Relaxed structures: W(110) on BeO(11−20) (wurtzite structure)

The metal film is strained to fit the substrate, and the learned potential PET-MAD placed it. DFT then relaxed the substrate's upper half and the film's two nearest planes, with the rest of the film rigid.

The substrate's slab alone (28 Be and 28 O atoms), relaxed in r2SCAN+rVV10:
56
Lattice="0 4.3624 0 -9.3069 0 0 0 0 28.0159" pbc="T T F"
O -6.225 0.567 5.5
O -1.571 0.567 5.5
O -7.736 2.748 5.502
O -3.082 2.748 5.502
Be -6.371 2.07 5.68
Be -1.718 2.07 5.68
Be -7.588 4.251 5.682
Be -2.934 4.251 5.682
Be -5.413 0 6.768
Be -0.759 0 6.768
O -8.527 0.533 6.801
O -3.874 0.533 6.801
Be -8.547 2.181 6.768
Be -3.893 2.181 6.768
O -5.433 2.714 6.8
O -0.779 2.714 6.8
O -6.198 0.527 8.163
O -1.545 0.527 8.163
Be -6.208 2.173 8.177
Be -1.554 2.173 8.177
O -7.762 2.708 8.164
O -3.108 2.708 8.164
Be -7.752 4.354 8.178
Be -3.098 4.354 8.178
O -8.531 0.528 9.509
O -3.878 0.528 9.509
Be -8.531 2.176 9.509
Be -3.878 2.176 9.509
O -5.429 2.71 9.509
O -0.775 2.71 9.509
Be -5.429 4.357 9.509
Be -0.775 4.357 9.509
Be -6.208 2.173 10.84
Be -1.555 2.173 10.84
Be -7.752 4.354 10.841
Be -3.099 4.354 10.841
O -6.198 0.527 10.855
O -1.545 0.527 10.855
O -7.762 2.708 10.855
O -3.108 2.708 10.855
O -8.528 0.533 12.217
O -3.874 0.533 12.217
Be -8.547 2.18 12.25
Be -3.893 2.18 12.25
O -5.433 2.714 12.217
O -0.779 2.714 12.217
Be -5.414 4.362 12.25
Be -0.76 4.362 12.25
Be -6.373 2.068 13.334
Be -1.719 2.068 13.334
Be -7.586 4.249 13.334
Be -2.933 4.249 13.334
O -6.225 0.566 13.517
O -1.572 0.566 13.517
O -7.735 2.748 13.517
O -3.082 2.748 13.517

The strained film alone (24 W atoms), relaxed in r2SCAN+rVV10:
24
Lattice="0 4.3624 0 -9.3069 0 0 0 0 28.0159" pbc="T T F"
W -6.776 0.462 15.746
W -3.673 0.462 15.746
W -0.571 0.462 15.746
W -8.327 2.643 15.746
W -5.225 2.643 15.746
W -2.122 2.643 15.746
W -8.338 0.463 17.949
W -5.236 0.463 17.949
W -2.134 0.463 17.949
W -6.787 2.644 17.949
W -3.685 2.644 17.949
W -0.582 2.644 17.949
W -6.789 0.465 20.215
W -3.687 0.465 20.215
W -0.585 0.465 20.215
W -8.341 2.646 20.215
W -5.238 2.646 20.215
W -2.136 2.646 20.215
W -8.341 0.465 22.45
W -5.238 0.465 22.45
W -2.136 0.465 22.45
W -6.789 2.646 22.45
W -3.687 2.646 22.45
W -0.585 2.646 22.45
